Relaxed structures from a DFT study of Ru(OH) adsorbed on Ru(10-11)

They can include metastable forms and reference structures, such as a clean host or a free molecule. Learned potentials proposed many of the starting structures, and made any amorphous part.

A slab (HORu57), relaxed in rev-vdW-DF2 with the first 28 atoms held:
59
Lattice="9.7555 0 0 -4.8777 9.4871 0 0 0 22.5" pbc="T T F"
Ru 3.493 0 6
Ru 8.371 1.355 6
Ru 3.493 2.711 6
Ru -1.385 4.066 6
Ru 3.493 5.421 6
Ru -1.385 6.777 6
Ru 3.493 8.132 6
Ru 0.866 0 6.343
Ru 5.743 1.355 6.343
Ru 0.866 2.711 6.343
Ru 5.744 4.066 6.343
Ru 0.866 5.421 6.343
Ru 5.744 6.777 6.343
Ru 0.866 8.132 6.343
Ru 7.241 0 8.058
Ru 2.363 1.355 8.058
Ru 7.241 2.711 8.058
Ru 2.363 4.066 8.058
Ru -2.515 5.421 8.058
Ru 2.363 6.777 8.058
Ru -2.515 8.132 8.058
Ru 4.614 0 8.401
Ru -0.264 1.355 8.401
Ru 4.614 2.711 8.401
Ru -0.264 4.066 8.401
Ru 4.614 5.421 8.401
Ru -0.264 6.777 8.401
Ru 4.614 8.132 8.401
Ru 1.238 2.712 10.126
Ru 1.231 8.142 10.132
Ru 1.212 0.004 10.151
Ru 6.094 1.368 10.152
Ru 6.103 4.077 10.152
Ru 1.236 5.426 10.153
Ru 6.104 6.778 10.155
Ru 8.345 0.009 10.487
Ru 3.471 1.357 10.487
Ru 8.354 2.717 10.475
Ru 3.478 4.068 10.488
Ru -1.404 5.426 10.488
Ru 3.477 6.784 10.487
Ru -1.402 8.135 10.48
Ru 5.008 0.005 12.141
Ru 0.134 1.367 12.137
Ru 5.005 2.713 12.145
Ru 5.026 5.424 12.138
Ru 4.994 8.139 12.145
Ru 0.134 4.071 12.191
Ru 0.122 6.772 12.188
Ru 2.328 0.006 12.42
Ru 7.212 1.364 12.424
Ru 2.337 2.712 12.426
Ru 2.371 5.431 12.441
Ru 2.331 8.146 12.426
Ru 7.255 4.007 12.513
Ru -2.506 6.867 12.499
Ru -1.133 5.4 13.939
O -1.02 5.392 15.81
H -1.635 4.81 16.295
